Relaxed structures from a DFT study of interstitial Cu at the coherent twin boundary on (111) in GaSb (F-43m)

They can include metastable forms and reference structures, such as a clean host or a free molecule. Learned potentials proposed many of the starting structures, and made any amorphous part.

A guest at one site (CuGa120Sb120, charge +1), relaxed in r2SCAN:
241
Lattice="13.009 -7.5107 0 0 15.0215 0 0 0 35.4334" pbc="T T T"
Cu 1.03 1.909 1.293
Sb 6.503 -3.751 2.642
Sb 10.833 -3.75 2.643
Sb 4.337 0 2.644
Sb 8.668 0 2.642
Sb 12.972 0.024 2.63
Sb 6.52 3.754 2.648
Sb 10.841 3.755 2.641
Sb 4.336 7.512 2.64
Sb 8.633 7.531 2.63
Sb 2.178 11.254 2.648
Sb 2.218 3.806 2.69
Sb 12.99 7.443 2.69
Ga 8.665 -4.997 3.542
Ga 6.507 -1.252 3.539
Ga 10.828 -1.248 3.542
Ga 8.681 2.497 3.541
Ga 10.743 6.244 3.549
Ga 6.492 6.252 3.542
Ga 2.133 6.353 3.549
Ga 0.001 10.03 3.543
Ga 4.347 10.012 3.541
Ga 12.985 -4.992 3.578
Ga 4.373 2.49 3.55
Ga 2.198 13.747 3.551
Sb 8.675 -5.006 6.189
Sb 6.508 -1.253 6.188
Sb 10.841 -1.253 6.189
Sb 0.019 2.493 6.211
Sb 4.352 2.501 6.196
Sb 8.681 2.499 6.189
Sb 2.172 6.258 6.193
Sb 6.511 6.258 6.189
Sb 10.844 6.257 6.193
Sb 0.004 10.01 6.189
Sb 4.344 10.01 6.189
Sb 2.179 13.759 6.196
Ga 4.349 -2.511 7.085
Ga 8.675 -2.504 7.081
Ga 2.194 1.238 7.085
Ga 6.518 1.246 7.085
Ga 10.847 1.25 7.083
Ga 0.001 5.011 7.078
Ga 4.346 5.007 7.078
Ga 8.675 5.001 7.082
Ga 2.176 8.765 7.082
Ga 6.51 8.76 7.083
Ga 10.839 8.762 7.078
Ga 0.006 12.512 7.079
Sb 10.844 -6.259 9.747
Sb 8.674 -2.505 9.748
Sb 10.844 1.25 9.749
Sb 0.001 5.005 9.746
Sb 4.337 5.006 9.746
Sb 8.674 5.005 9.749
Sb 2.171 8.762 9.749
Sb 6.508 8.76 9.749
Sb 0.001 12.517 9.746
Sb 4.34 -2.506 9.751
Sb 2.173 1.249 9.751
Sb 6.509 1.249 9.751
Ga 8.674 -5.008 10.636
Ga 6.507 -1.254 10.639
Ga 10.842 -1.254 10.636
Ga 0.002 2.501 10.635
Ga 4.34 2.503 10.636
Ga 8.676 2.501 10.638
Ga 2.168 6.257 10.635
Ga 6.505 6.257 10.636
Ga 10.841 6.258 10.635
Ga 0.001 10.013 10.636
Ga 4.339 10.011 10.638
Ga 2.17 13.765 10.636
Sb 8.675 -5.008 13.285
Sb 2.17 -1.253 13.285
Sb 6.507 -1.253 13.287
Sb 10.843 -1.253 13.284
Sb 0.003 2.503 13.284
Sb 4.339 2.503 13.285
Sb 8.676 2.503 13.286
Sb 2.17 6.258 13.284
Sb 6.506 6.258 13.284
Sb 10.843 6.259 13.284
Sb 0.003 10.014 13.284
Sb 4.339 10.013 13.286
Ga 6.506 -3.757 14.167
Ga 10.843 -3.756 14.167
Ga 0.002 -0.001 14.166
Ga 4.338 -0.001 14.166
Ga 8.675 -0.001 14.167
Ga 2.17 3.755 14.166
Ga 6.507 3.754 14.167
Ga 10.843 3.755 14.167
Ga 0.002 7.51 14.166
Ga 4.338 7.509 14.167
Ga 8.674 7.51 14.166
Ga 2.17 11.265 14.167
Sb 6.506 -3.756 16.82
Sb 10.842 -3.756 16.819
Sb 0.001 0 16.819
Sb 4.337 0 16.819
Sb 8.674 0 16.82
Sb 2.169 3.755 16.819
Sb 6.506 3.755 16.82
Sb 10.842 3.756 16.819
Sb 0.001 7.511 16.819
Sb 4.337 7.51 16.819
Sb 8.673 7.511 16.819
Sb 2.169 11.266 16.82
Ga 10.841 -6.259 17.701
Ga 4.337 -2.504 17.701
Ga 8.673 -2.504 17.701
Ga 2.168 1.252 17.701
Ga 6.505 1.251 17.701
Ga 10.841 1.252 17.701
Ga 0 5.007 17.701
Ga 4.337 5.007 17.701
Ga 8.673 5.007 17.701
Ga 2.168 8.762 17.701
Ga 6.504 8.762 17.701
Ga 0 12.518 17.701
Sb 10.84 -6.259 20.355
Sb 4.336 -2.503 20.355
Sb 8.673 -2.503 20.355
Sb 2.168 1.252 20.355
Sb 6.504 1.252 20.355
Sb 10.841 1.253 20.354
Sb 0 5.008 20.355
Sb 4.336 5.008 20.355
Sb 8.672 5.008 20.355
Sb 2.168 8.763 20.355
Sb 6.504 8.763 20.354
Sb 0 12.519 20.355
Ga 8.671 -5.007 21.234
Ga 2.167 -1.251 21.235
Ga 6.504 -1.252 21.235
Ga 10.84 -1.251 21.235
Ga -0.001 2.504 21.235
Ga 4.335 2.504 21.235
Ga 8.672 2.504 21.235
Ga 2.167 6.259 21.236
Ga 6.503 6.259 21.236
Ga 10.84 6.259 21.236
Ga -0.001 10.015 21.236
Ga 4.335 10.015 21.235
Sb 8.67 -5.007 23.888
Sb 13.007 -5.005 23.889
Sb 2.167 -1.25 23.889
Sb 6.504 -1.251 23.889
Sb 10.84 -1.249 23.888
Sb 4.335 2.505 23.889
Sb 8.671 2.505 23.889
Sb 13.007 2.505 23.89
Sb 2.167 6.261 23.89
Sb 6.503 6.261 23.89
Sb 10.839 6.26 23.89
Sb 4.335 10.016 23.889
Ga 13.007 -7.51 24.773
Ga 6.502 -3.755 24.773
Ga 10.837 -3.753 24.769
Ga 4.335 0.001 24.773
Ga 8.671 0.001 24.773
Ga 13.007 0.001 24.775
Ga 2.166 3.756 24.773
Ga 6.502 3.757 24.773
Ga 10.839 3.756 24.774
Ga 4.334 7.512 24.774
Ga 8.671 7.511 24.775
Ga 2.166 11.267 24.773
Sb 13.007 -7.509 27.448
Sb 6.502 -3.754 27.448
Sb 10.833 -3.75 27.443
Sb 4.337 0.001 27.448
Sb 8.671 0.003 27.448
Sb 13.008 0.003 27.45
Sb 2.167 3.759 27.448
Sb 6.503 3.759 27.447
Sb 10.839 3.757 27.449
Sb 4.335 7.514 27.449
Sb 8.67 7.512 27.45
Sb 2.166 11.268 27.447
Ga 8.67 -5.005 28.332
Ga 13.002 -5.001 28.317
Ga 6.506 -1.25 28.332
Ga 2.168 -1.249 28.328
Ga 10.84 -1.248 28.332
Ga 4.336 2.505 28.328
Ga 8.67 2.506 28.332
Ga 13.007 2.507 28.334
Ga 2.168 6.263 28.332
Ga 6.502 6.262 28.334
Ga 10.839 6.26 28.332
Ga 4.334 10.018 28.332
Sb 12.972 -4.985 30.972
Sb 6.507 -1.252 30.987
Sb 10.834 -1.244 30.987
Sb 4.34 2.508 30.986
Sb 8.666 2.507 30.986
Sb 13.004 2.506 30.989
Sb 2.167 6.265 30.987
Sb 6.501 6.262 30.989
Sb 10.835 6.258 30.987
Sb 4.33 10.019 30.986
Sb 8.663 10.017 30.987
Sb 2.167 13.765 30.986
Ga 2.136 1.272 31.781
Ga 4.342 -2.5 31.872
Ga 8.674 -2.503 31.873
Ga 13.005 -2.486 31.865
Ga 6.505 1.247 31.871
Ga 10.834 1.259 31.869
Ga 4.332 5.011 31.868
Ga 8.667 5.008 31.87
Ga 13.005 5.011 31.868
Ga 2.165 8.769 31.87
Ga 6.496 8.767 31.869
Ga 10.825 8.759 31.866
Sb 4.351 -2.513 34.528
Sb 8.679 -2.506 34.531
Sb 13.004 -2.494 34.525
Sb 2.216 1.225 34.471
Sb 6.521 1.245 34.528
Sb 10.841 1.256 34.525
Sb 4.371 5.006 34.529
Sb 8.677 5.005 34.527
Sb 2.172 8.761 34.527
Sb 6.502 8.761 34.525
Sb 10.831 8.763 34.525
Sb 0.018 12.489 34.53
Ga 6.516 -3.762 35.422
Ga 10.845 -3.757 35.42
Ga 4.373 -0.02 35.428
Ga 8.685 -0.005 35.422
Ga 6.526 3.739 35.43
Ga 2.189 3.799 35.39
Ga 10.84 3.757 35.42
Ga 0.001 7.523 35.41
Ga 4.336 7.513 35.42
Ga 8.663 7.506 35.41
Ga 12.983 7.472 35.391
Ga 2.194 11.257 35.43

A guest at one site (CuGa120Sb120, charge +1), relaxed in r2SCAN:
241
Lattice="13.009 -7.5107 0 0 15.0215 0 0 0 35.4334" pbc="T T T"
Sb 6.505 -3.753 2.638
Sb 10.841 -3.753 2.638
Sb 0 0.003 2.638
Sb 4.336 0.002 2.638
Sb 8.672 0.003 2.637
Sb 2.168 3.758 2.638
Sb 6.504 3.758 2.638
Sb 10.841 3.758 2.638
Sb 0 7.513 2.638
Sb 4.337 7.514 2.637
Sb 8.673 7.513 2.638
Sb 2.168 11.268 2.638
Ga 8.673 -5.004 3.518
Ga 2.169 -1.249 3.518
Ga 6.505 -1.249 3.518
Ga 10.841 -1.249 3.517
Ga 0.001 2.507 3.518
Ga 4.337 2.507 3.518
Ga 8.673 2.507 3.518
Ga 2.17 6.262 3.517
Ga 6.505 6.262 3.518
Ga 10.842 6.262 3.518
Ga 0.001 10.017 3.518
Ga 4.337 10.017 3.518
Sb 8.672 -5.004 6.173
Sb 2.168 -1.248 6.172
Sb 6.505 -1.248 6.172
Sb 10.839 -1.248 6.171
Sb 0 2.508 6.172
Sb 4.337 2.507 6.173
Sb 8.672 2.507 6.172
Sb 2.17 6.263 6.171
Sb 6.504 6.263 6.172
Sb 10.841 6.262 6.172
Sb 0 10.018 6.172
Sb 4.336 10.018 6.172
Ga 10.841 -6.255 7.056
Ga 4.337 -2.499 7.056
Ga 8.673 -2.5 7.057
Ga 2.169 1.256 7.056
Ga 6.505 1.256 7.057
Ga 10.841 1.256 7.056
Ga 0.001 5.014 7.052
Ga 4.337 5.011 7.057
Ga 8.673 5.012 7.056
Ga 2.169 8.767 7.056
Ga 6.505 8.767 7.057
Ga 0.001 12.521 7.056
Sb 10.839 -6.254 9.731
Sb 4.336 -2.499 9.73
Sb 8.671 -2.499 9.732
Sb 2.168 1.256 9.731
Sb 6.505 1.256 9.731
Sb 10.839 1.256 9.731
Sb -0.001 5.018 9.725
Sb 4.336 5.012 9.732
Sb 8.671 5.012 9.73
Sb 2.168 8.767 9.73
Sb 6.503 8.767 9.732
Sb -0.001 12.52 9.731
Ga 8.67 -5.003 10.614
Ga 13.008 -4.997 10.599
Ga 2.166 -1.249 10.611
Ga 6.502 -1.247 10.617
Ga 10.838 -1.247 10.615
Ga 4.336 2.507 10.615
Ga 8.672 2.509 10.614
Ga 13.008 2.505 10.615
Ga 2.168 6.264 10.615
Ga 6.504 6.264 10.617
Ga 10.84 6.262 10.611
Ga 4.334 10.02 10.614
Sb 8.668 -5.001 13.27
Sb 2.174 -1.252 13.269
Sb 6.505 -1.245 13.272
Sb 10.838 -1.24 13.27
Sb 0 2.548 13.255
Sb 4.341 2.51 13.27
Sb 8.673 2.513 13.268
Sb 2.171 6.271 13.27
Sb 6.504 6.266 13.272
Sb 10.835 6.26 13.269
Sb 0 10.014 13.27
Sb 4.335 10.024 13.268
Ga 10.828 -3.742 14.148
Ga 0 0.039 14.063
Ga 2.18 3.769 14.148
Ga 6.501 -3.748 14.153
Ga 4.335 0.007 14.151
Ga 8.67 0.011 14.151
Ga 6.507 3.762 14.153
Ga 10.845 3.754 14.154
Ga -0.001 7.511 14.156
Ga 4.338 7.522 14.151
Ga 8.672 7.518 14.151
Ga 2.163 11.264 14.155
Sb 10.835 -3.745 16.808
Sb 4.352 -0.029 16.813
Sb 8.669 0.004 16.808
Sb 10.839 3.74 16.811
Sb 2.173 3.766 16.808
Sb 6.504 3.753 16.81
Sb -0.001 7.506 16.813
Sb 4.339 7.514 16.808
Sb 8.656 7.482 16.812
Sb 2.17 11.25 16.811
Sb 6.504 11.264 16.81
Sb 0 14.968 16.754
Ga 8.662 -2.496 17.693
Ga 10.839 1.24 17.705
Ga 2.215 1.257 17.674
Ga 6.504 1.255 17.703
Ga -0.001 5.005 17.703
Ga 4.346 5.014 17.693
Ga 8.676 4.982 17.713
Ga 2.168 8.751 17.705
Ga 6.503 8.766 17.703
Ga 10.793 8.767 17.673
Ga -0.001 12.478 17.71
Ga 4.331 12.493 17.713
Cu 0 1.316 19.009
Sb 8.67 -2.457 20.346
Sb 4.338 5.053 20.346
Sb 2.237 1.237 20.407
Sb 6.505 1.254 20.357
Sb 10.844 1.258 20.358
Sb 0 5.019 20.36
Sb 8.666 4.994 20.364
Sb 10.773 8.747 20.405
Sb 2.165 8.768 20.358
Sb 6.504 8.765 20.357
Sb 0 12.519 20.36
Sb 4.342 12.505 20.364
Ga 8.609 -4.927 21.265
Ga 6.491 -1.243 21.259
Ga 10.844 -1.237 21.258
Ga -0.001 2.534 21.294
Ga 8.674 2.495 21.257
Ga 4.399 2.583 21.265
Ga 10.834 6.223 21.267
Ga 2.163 6.273 21.258
Ga 6.517 6.268 21.258
Ga 0 10.014 21.255
Ga 4.334 10.006 21.257
Ga 2.173 13.734 21.267
Sb 6.506 -1.256 23.905
Sb 10.842 -1.251 23.905
Sb 0 2.484 23.928
Sb 4.337 2.502 23.909
Sb 8.673 2.496 23.905
Sb 10.836 6.246 23.912
Sb 2.167 6.26 23.905
Sb 6.502 6.255 23.905
Sb 0 10.012 23.904
Sb 4.336 10.007 23.905
Sb 8.672 10.013 23.909
Sb 2.173 13.757 23.912
Ga 10.837 -3.752 24.794
Ga 4.339 -0.007 24.795
Ga 8.672 -0.004 24.799
Ga 10.839 3.743 24.802
Ga 2.17 3.758 24.794
Ga 6.509 3.752 24.798
Ga -0.001 7.51 24.798
Ga 4.336 7.506 24.799
Ga 8.669 7.504 24.795
Ga 2.169 11.253 24.802
Ga 6.499 11.263 24.798
Ga -0.001 14.994 24.801
Sb 6.504 -3.756 27.465
Sb 10.843 -3.756 27.463
Sb 4.337 0.001 27.463
Sb 8.673 -0.002 27.465
Sb 2.168 3.755 27.463
Sb 6.506 3.755 27.465
Sb 10.841 3.752 27.467
Sb 0.001 7.511 27.465
Sb 4.337 7.509 27.465
Sb 8.674 7.512 27.463
Sb 2.169 11.263 27.468
Sb 0.001 15.018 27.467
Ga 8.674 -5.006 28.351
Ga 2.171 -1.254 28.352
Ga 6.505 -1.252 28.352
Ga 10.843 -1.252 28.352
Ga 0.001 2.502 28.352
Ga 4.337 2.504 28.351
Ga 8.674 2.502 28.354
Ga 2.169 6.259 28.352
Ga 6.507 6.259 28.352
Ga 10.84 6.257 28.352
Ga 0.001 10.013 28.355
Ga 4.338 10.012 28.354
Sb 8.673 -5.007 31
Sb 2.169 -1.252 31.001
Sb 6.504 -1.252 31.001
Sb 10.841 -1.253 31.001
Sb 0 2.503 31
Sb 4.336 2.504 31
Sb 8.672 2.503 31.002
Sb 2.168 6.258 31.001
Sb 6.505 6.259 31.001
Sb 10.84 6.258 31.001
Sb 0 10.014 31.003
Sb 4.337 10.013 31.002
Ga 10.841 -6.259 31.883
Ga 4.337 -2.504 31.884
Ga 8.673 -2.503 31.882
Ga 2.169 1.252 31.883
Ga 6.504 1.252 31.883
Ga 10.841 1.251 31.884
Ga 0.001 5.007 31.883
Ga 4.337 5.008 31.882
Ga 8.673 5.007 31.884
Ga 2.169 8.762 31.883
Ga 6.506 8.763 31.883
Ga 0.001 12.518 31.883
Sb 10.841 -6.258 34.535
Sb 4.336 -2.503 34.536
Sb 8.673 -2.503 34.535
Sb 2.168 1.253 34.535
Sb 6.504 1.253 34.535
Sb 10.841 1.252 34.536
Sb 0 5.008 34.535
Sb 4.337 5.008 34.535
Sb 8.673 5.008 34.536
Sb 2.168 8.763 34.536
Sb 6.505 8.764 34.535
Sb 0 12.519 34.535
Ga 6.505 -3.754 35.417
Ga 10.841 -3.754 35.417
Ga 0.001 0.002 35.417
Ga 4.337 0.001 35.418
Ga 8.673 0.002 35.417
Ga 2.169 3.757 35.417
Ga 6.505 3.757 35.417
Ga 10.842 3.757 35.417
Ga 0.001 7.512 35.417
Ga 4.337 7.512 35.417
Ga 8.674 7.512 35.418
Ga 2.169 11.267 35.417

A guest at one site (CuGa120Sb120, charge +1), relaxed in r2SCAN:
241
Lattice="13.009 -7.5107 0 0 15.0215 0 0 0 35.4334" pbc="T T T"
Sb 10.823 -3.75 2.618
Sb 4.341 -0.007 2.631
Sb 8.673 -0.008 2.633
Sb 6.502 3.747 2.639
Sb 10.839 3.743 2.631
Sb 2.187 3.761 2.618
Sb 0.001 7.511 2.628
Sb 4.337 7.503 2.633
Sb 8.669 7.504 2.631
Sb 2.171 11.253 2.631
Sb 6.507 11.257 2.639
Sb 0 14.967 2.606
Ga 0.001 2.47 3.351
Ga 6.507 -1.259 3.517
Ga 10.847 -1.248 3.516
Ga 4.336 2.491 3.524
Ga 8.672 2.495 3.518
Ga 10.828 6.244 3.511
Ga 2.164 6.263 3.516
Ga 6.504 6.251 3.517
Ga 0.001 10.012 3.518
Ga 4.339 10.006 3.518
Ga 8.675 10.001 3.524
Ga 2.183 13.755 3.511
Sb 0 2.581 6.039
Sb 8.673 -4.991 6.187
Sb 6.501 -1.246 6.172
Sb 10.835 -1.233 6.171
Sb 4.337 2.52 6.187
Sb 8.669 2.511 6.173
Sb 2.174 6.278 6.171
Sb 6.509 6.265 6.172
Sb 10.845 6.25 6.167
Sb 0 10.014 6.173
Sb 4.341 10.022 6.173
Sb 2.165 13.761 6.167
Ga 2.176 1.243 7.034
Ga 10.835 8.754 7.034
Ga 4.34 -2.499 7.07
Ga 8.673 -2.483 7.065
Ga 6.506 1.254 7.068
Ga 10.837 1.266 7.069
Ga 0.001 5.047 7.061
Ga 4.337 5.028 7.065
Ga 8.671 5.011 7.07
Ga 2.174 8.777 7.069
Ga 6.505 8.765 7.068
Ga 0.001 12.513 7.063
Cu 0 1.651 8.434
Sb 8.669 -2.472 9.734
Sb 6.505 1.246 9.739
Sb 10.841 1.251 9.74
Sb -0.001 5.008 9.747
Sb 4.339 5.039 9.734
Sb 8.669 4.993 9.742
Sb 2.167 8.761 9.741
Sb 6.503 8.758 9.739
Sb 0 12.499 9.735
Sb 4.338 12.504 9.742
Sb 2.212 1.211 9.795
Sb 10.796 8.722 9.796
Ga 8.625 -4.953 10.636
Ga 6.489 -1.251 10.645
Ga 10.84 -1.245 10.642
Ga 8.672 2.493 10.641
Ga 4.382 2.558 10.636
Ga 2.167 6.265 10.643
Ga 6.518 6.26 10.644
Ga -0.001 10.001 10.641
Ga 4.334 10.004 10.64
Ga 10.845 6.202 10.659
Ga 2.162 13.713 10.659
Ga 13.007 -4.971 10.756
Sb 6.506 -1.263 13.29
Sb 10.843 -1.257 13.289
Sb 4.335 2.491 13.285
Sb 8.672 2.491 13.288
Sb 6.503 6.248 13.29
Sb 10.836 6.235 13.302
Sb 2.167 6.254 13.29
Sb 0 10.003 13.289
Sb 4.337 10.002 13.288
Sb 8.674 10.002 13.285
Sb 2.174 13.745 13.302
Sb 0 2.481 13.365
Ga 10.824 -3.753 14.185
Ga 4.339 -0.014 14.175
Ga 8.671 -0.01 14.177
Ga 6.507 3.744 14.174
Ga 10.84 3.732 14.185
Ga 2.184 3.757 14.185
Ga 0 7.503 14.18
Ga 4.337 7.501 14.177
Ga 8.669 7.497 14.175
Ga 2.168 11.243 14.185
Ga 6.502 11.254 14.174
Ga 0 14.975 14.191
Sb 10.838 -3.764 16.834
Sb 4.337 -0.009 16.826
Sb 8.673 -0.01 16.827
Sb 2.171 3.747 16.834
Sb 6.504 3.745 16.825
Sb 10.84 3.742 16.833
Sb 0 7.502 16.829
Sb 4.336 7.5 16.827
Sb 8.672 7.502 16.826
Sb 2.169 11.252 16.833
Sb 6.506 11.255 16.825
Sb 0 15.007 16.839
Ga 8.669 -2.512 17.715
Ga 2.17 1.241 17.713
Ga 6.505 1.242 17.711
Ga 10.839 1.239 17.716
Ga -0.001 4.999 17.713
Ga 4.339 4.999 17.715
Ga 8.671 4.997 17.709
Ga 2.169 8.75 17.716
Ga 6.503 8.753 17.711
Ga 10.838 8.751 17.713
Ga -0.001 12.501 17.718
Ga 4.337 12.508 17.709
Sb 8.671 -2.513 20.365
Sb 2.169 1.242 20.364
Sb 6.504 1.242 20.363
Sb 10.84 1.241 20.366
Sb 0 4.997 20.364
Sb 4.337 4.998 20.365
Sb 8.672 4.998 20.361
Sb 2.168 8.752 20.366
Sb 6.504 8.753 20.363
Sb 10.84 8.753 20.364
Sb 0 12.506 20.368
Sb 4.337 12.509 20.361
Ga 6.503 -1.261 21.246
Ga 10.84 -1.263 21.247
Ga -0.001 2.493 21.246
Ga 4.336 2.494 21.246
Ga 8.672 2.494 21.245
Ga 2.168 6.248 21.247
Ga 6.505 6.25 21.246
Ga 10.84 6.248 21.246
Ga -0.001 10.002 21.248
Ga 4.336 10.005 21.245
Ga 8.671 10.005 21.246
Ga 2.168 13.759 21.246
Sb 6.504 -1.26 23.897
Sb 10.841 -1.261 23.897
Sb 0 2.494 23.897
Sb 4.337 2.495 23.897
Sb 8.672 2.495 23.896
Sb 2.169 6.249 23.897
Sb 10.841 6.25 23.896
Sb 6.505 6.25 23.897
Sb 0 10.005 23.898
Sb 4.337 10.006 23.896
Sb 8.673 10.005 23.897
Sb 2.169 13.761 23.896
Ga 10.84 -3.765 24.783
Ga 4.336 -0.009 24.782
Ga 8.672 -0.009 24.782
Ga 2.168 3.746 24.783
Ga 6.504 3.746 24.782
Ga 10.84 3.746 24.782
Ga -0.001 7.5 24.782
Ga 4.336 7.502 24.782
Ga 8.672 7.502 24.782
Ga 2.168 11.257 24.782
Ga 6.504 11.257 24.782
Ga -0.001 15.012 24.782
Sb 10.841 -3.764 27.454
Sb 4.337 -0.008 27.453
Sb 8.673 -0.007 27.453
Sb 2.169 3.747 27.454
Sb 6.505 3.748 27.453
Sb 10.841 3.747 27.453
Sb 0.001 7.501 27.453
Sb 4.338 7.503 27.453
Sb 8.674 7.503 27.453
Sb 2.169 11.258 27.453
Sb 6.505 11.259 27.453
Sb 0.001 15.013 27.454
Ga 6.505 -1.259 28.337
Ga 10.842 -1.259 28.337
Ga 0.002 2.496 28.337
Ga 4.338 2.496 28.337
Ga 8.674 2.497 28.338
Ga 2.17 6.251 28.337
Ga 6.507 6.252 28.337
Ga 10.842 6.251 28.338
Ga 0.001 10.005 28.335
Ga 4.338 10.007 28.338
Ga 8.674 10.007 28.337
Ga 2.17 13.762 28.338
Sb 6.503 -1.258 30.989
Sb 10.84 -1.259 30.989
Sb 0 2.496 30.989
Sb 4.338 2.496 30.989
Sb 8.673 2.496 30.991
Sb 2.169 6.251 30.989
Sb 6.506 6.253 30.989
Sb 10.84 6.25 30.99
Sb 0 10.003 30.987
Sb 4.337 10.007 30.991
Sb 8.672 10.007 30.989
Sb 2.169 13.761 30.99
Ga 8.672 -2.51 31.865
Ga 2.17 1.244 31.866
Ga 6.506 1.245 31.87
Ga 10.841 1.244 31.869
Ga 0.001 5 31.867
Ga 4.339 5.001 31.865
Ga 8.673 5 31.872
Ga 2.17 8.755 31.869
Ga 6.505 8.756 31.87
Ga 10.841 8.755 31.866
Ga 0.001 12.507 31.862
Ga 4.338 12.51 31.872
Sb 8.668 -2.507 34.521
Sb 2.171 1.244 34.523
Sb 6.506 1.246 34.527
Sb 10.84 1.245 34.525
Sb 0 5.002 34.523
Sb 4.342 5.003 34.521
Sb 8.671 4.999 34.53
Sb 2.17 8.755 34.525
Sb 6.504 8.756 34.527
Sb 10.839 8.755 34.523
Sb 0 12.501 34.516
Sb 4.339 12.51 34.53
Ga 10.837 -3.759 35.391
Ga 4.339 -0.006 35.406
Ga 8.674 -0.006 35.408
Ga 6.503 3.747 35.413
Ga 10.84 3.748 35.406
Ga 2.174 3.752 35.391
Ga 0.001 7.507 35.403
Ga 4.337 7.505 35.408
Ga 8.672 7.505 35.406
Ga 2.171 11.259 35.406
Ga 6.508 11.258 35.413
Ga 0.001 15.005 35.382
